Relaxed structures: Fm-3m SrS(100) on Pnma SrIn2O4(001)

5 cells of SrS(100) on 3 of SrIn2O4(001), with [031] along [010]; the film is strained by +3.2% and +3.1% in the plane and −0.9% along its normal. The learned potential PET-MAD placed the film on the substrate, for up to three pairs of terminations. DFT then relaxed up to 6 Å on each side of the interface, with the rest of the substrate held and the rest of the film rigid, and the same atoms of each slab alone.

The interface (48 In, 96 O, 30 S and 54 Sr atoms), relaxed in r2SCAN+rVV10:
228
Lattice="9.8245 0 0 0 9.8291 0 0 0 53.76" pbc="T T F"
O 0.82 9.706 7.372
O 4.095 9.706 7.372
O 7.37 9.706 7.372
O 2.455 2.833 7.977
O 5.73 2.833 7.977
O 9.005 2.833 7.977
Sr 0.819 7.48 8.114
Sr 4.093 7.48 8.114
Sr 7.368 7.48 8.114
In 2.457 0.716 8.353
In 5.732 0.716 8.353
In 9.007 0.716 8.353
In 0.818 3.998 8.48
In 4.092 3.998 8.48
In 7.367 3.998 8.48
O 2.455 5.585 8.57
O 5.729 5.585 8.57
O 9.004 5.585 8.57
O 2.455 8.479 9.583
O 5.73 8.479 9.583
O 9.005 8.479 9.583
O 0.819 1.156 9.965
O 4.094 1.156 9.965
O 7.369 1.156 9.965
O 0.818 4.183 10.58
O 4.093 4.183 10.58
O 7.368 4.183 10.58
In 2.455 5.619 10.952
In 5.73 5.619 10.952
In 9.005 5.619 10.952
In 0.819 9.052 10.95
In 4.094 9.052 10.95
In 7.369 9.052 10.95
Sr 2.456 2.369 11.422
Sr 5.731 2.369 11.422
Sr 9.006 2.369 11.422
O 0.818 6.918 11.597
O 4.093 6.918 11.597
O 7.368 6.918 11.597
O 2.456 9.587 12.236
O 5.731 9.587 12.236
O 9.005 9.587 12.236
O 2.456 4.694 12.945
O 5.731 4.694 12.945
O 9.006 4.694 12.945
O 0.819 2.033 13.524
O 4.093 2.033 13.524
O 7.368 2.033 13.524
Sr 2.456 7.315 13.692
Sr 5.731 7.315 13.692
Sr 9.006 7.315 13.692
In 2.456 0.687 14.168
In 5.731 0.687 14.168
In 9.006 0.687 14.168
In 0.819 4.116 14.224
In 4.093 4.116 14.224
In 7.368 4.116 14.224
O 0.819 9.035 14.588
O 4.093 9.035 14.588
O 7.368 9.035 14.588
O 0.819 6.108 15.208
O 4.093 6.108 15.208
O 7.368 6.108 15.208
O 2.456 3.721 15.69
O 5.731 3.721 15.69
O 9.006 3.721 15.69
O 2.456 0.794 16.31
O 5.731 0.794 16.31
O 9.006 0.794 16.31
In 2.456 5.713 16.673
In 5.731 5.713 16.673
In 9.006 5.713 16.673
In 0.819 9.142 16.73
In 4.093 9.142 16.73
In 7.368 9.142 16.73
Sr 0.819 2.514 17.206
Sr 4.093 2.514 17.206
Sr 7.368 2.514 17.206
O 2.456 7.796 17.374
O 5.731 7.796 17.374
O 9.006 7.796 17.374
O 0.819 5.135 17.952
O 4.093 5.135 17.952
O 7.368 5.135 17.952
O 0.819 0.22 18.703
O 4.093 0.22 18.703
O 7.368 0.22 18.703
O 2.456 2.882 19.282
O 5.731 2.882 19.282
O 9.006 2.882 19.282
Sr 0.819 7.429 19.45
Sr 4.093 7.429 19.45
Sr 7.368 7.429 19.45
In 0.819 4.227 19.926
In 4.093 4.227 19.926
In 7.368 4.227 19.926
In 2.456 0.798 19.982
In 5.731 0.798 19.982
In 9.006 0.798 19.982
O 2.456 5.708 20.346
O 5.731 5.708 20.346
O 9.006 5.708 20.346
O 2.456 8.635 20.966
O 5.731 8.635 20.966
O 9.006 8.635 20.966
O 0.819 1.194 21.448
O 4.093 1.194 21.448
O 7.368 1.194 21.448
O 0.819 4.121 22.068
O 4.093 4.121 22.068
O 7.368 4.121 22.068
In 0.819 9.031 22.431
In 4.093 9.031 22.431
In 7.368 9.031 22.431
In 2.456 5.602 22.488
In 5.731 5.602 22.488
In 9.006 5.602 22.488
Sr 2.456 2.4 22.964
Sr 5.731 2.4 22.964
Sr 9.006 2.4 22.964
O 0.819 6.947 23.132
O 4.093 6.947 23.132
O 7.368 6.947 23.132
O 2.456 9.609 23.71
O 5.731 9.609 23.71
O 9.006 9.609 23.71
O 2.454 4.672 24.418
O 5.745 4.656 24.425
O 8.999 4.668 24.422
O 0.819 2.016 25.061
O 4.112 2.002 25.052
O 7.343 2.022 25.084
Sr 2.471 7.33 25.158
Sr 5.748 7.335 25.213
Sr 8.976 7.311 25.23
In 2.483 0.697 25.704
In 8.979 0.699 25.686
In 0.805 4.12 25.683
In 4.105 4.114 25.674
In 7.377 4.132 25.72
In 5.719 0.681 25.75
O 0.821 9.072 25.959
O 4.118 9.07 26.15
O 7.333 9.124 26.209
O 0.81 6.091 26.632
O 4.121 6.094 26.608
O 7.357 6.072 26.675
O 2.481 3.637 27.068
O 5.713 3.65 27.171
O 8.99 3.683 27.156
O 2.451 0.699 27.949
O 9.059 0.771 27.89
In 2.449 5.702 28.049
In 0.821 8.991 28.023
O 5.625 0.748 28.148
In 5.751 5.668 28.157
In 9.088 5.706 28.276
In 4.117 8.922 28.31
In 7.411 9.133 28.414
Sr 0.855 2.522 28.541
Sr 7.307 2.588 28.646
O 2.398 7.773 28.583
O 9.053 7.816 28.635
Sr 4.018 2.682 28.721
O 5.835 7.74 28.797
O 0.938 4.835 29.31
O 4.03 5.081 29.284
O 7.451 5.047 29.418
S 7.775 0.334 30.951
Sr 6.685 6.859 31.154
S 1.941 2.12 31.32
Sr 2.664 5.237 31.311
S 3.805 8.168 31.504
Sr 0.887 9.013 31.541
S 5.751 3.717 31.559
Sr 8.751 3.677 31.584
Sr 4.883 1.002 31.751
S 9.611 6.38 31.788
Sr 1.859 2.215 34.435
S 8.742 3.155 34.448
Sr 5.74 4.145 34.449
S 2.813 5.118 34.44
S 6.719 7.103 34.41
Sr 7.762 0.187 34.453
Sr 3.821 8.013 34.471
S 0.853 9.142 34.471
S 4.821 1.139 34.555
Sr 9.689 6.175 34.566
S 7.738 0.216 37.454
Sr 4.79 1.199 37.454
S 1.843 2.182 37.454
Sr 8.72 3.165 37.454
S 5.773 4.147 37.454
Sr 2.825 5.13 37.454
S 9.703 6.113 37.454
Sr 6.755 7.096 37.454
S 3.808 8.079 37.454
Sr 0.86 9.062 37.454
Sr 7.738 0.216 40.439
S 4.79 1.199 40.439
Sr 1.843 2.182 40.439
S 8.72 3.165 40.439
Sr 5.773 4.147 40.439
S 2.825 5.13 40.439
Sr 9.703 6.113 40.439
S 6.755 7.096 40.439
Sr 3.808 8.079 40.439
S 0.86 9.062 40.439
S 7.739 0.215 43.42
Sr 4.798 1.201 43.431
S 1.844 2.181 43.42
Sr 8.728 3.167 43.431
S 5.774 4.147 43.42
Sr 2.833 5.133 43.431
S 9.704 6.113 43.42
Sr 6.763 7.098 43.431
S 3.809 8.079 43.42
Sr 0.868 9.064 43.431
Sr 7.74 0.213 46.339
Sr 1.846 2.179 46.339
Sr 5.775 4.145 46.339
Sr 9.705 6.111 46.339
Sr 3.81 8.076 46.339
S 4.793 1.196 46.392
S 8.723 3.162 46.392
S 2.828 5.128 46.392
S 6.758 7.094 46.392
S 0.863 9.059 46.392

The strained slab of Fm-3m SrS(100) alone (30 S and 30 Sr atoms), relaxed in r2SCAN+rVV10:
60
Lattice="9.8245 0 0 0 9.8291 0 0 0 28" pbc="T T F"
S 7.742 0.206 6.554
Sr 4.795 1.184 6.608
S 1.848 2.169 6.554
Sr 8.724 3.15 6.607
S 5.779 4.135 6.553
Sr 2.831 5.115 6.607
S 9.707 6.103 6.553
Sr 6.766 7.082 6.607
S 3.813 8.067 6.553
Sr 0.87 9.049 6.608
Sr 7.743 0.204 9.513
S 4.793 1.188 9.529
Sr 1.848 2.17 9.514
S 8.723 3.154 9.528
Sr 5.777 4.137 9.513
S 2.829 5.12 9.529
Sr 9.707 6.101 9.513
S 6.76 7.086 9.527
Sr 3.812 8.068 9.513
S 0.865 9.052 9.53
S 7.74 0.206 12.51
Sr 4.793 1.189 12.51
S 1.846 2.172 12.51
Sr 8.723 3.155 12.51
S 5.776 4.138 12.51
Sr 2.828 5.121 12.51
S 9.705 6.104 12.51
Sr 6.758 7.087 12.51
S 3.811 8.069 12.51
Sr 0.863 9.052 12.51
Sr 7.74 0.206 15.494
S 4.793 1.189 15.494
Sr 1.846 2.172 15.494
S 8.723 3.155 15.494
Sr 5.776 4.138 15.494
S 2.828 5.121 15.494
Sr 9.705 6.104 15.494
S 6.758 7.087 15.494
Sr 3.811 8.069 15.494
S 0.863 9.052 15.494
S 7.742 0.206 18.476
Sr 4.801 1.192 18.487
S 1.847 2.171 18.476
Sr 8.731 3.157 18.487
S 5.777 4.137 18.476
Sr 2.836 5.123 18.487
S 9.707 6.103 18.476
Sr 6.766 7.089 18.487
S 3.812 8.069 18.476
Sr 0.871 9.055 18.487
Sr 7.743 0.203 21.394
S 4.796 1.187 21.447
Sr 1.848 2.169 21.394
S 8.726 3.152 21.447
Sr 5.778 4.135 21.394
S 2.831 5.118 21.447
Sr 9.708 6.101 21.394
S 6.761 7.084 21.447
Sr 3.813 8.067 21.394
S 0.866 9.05 21.447
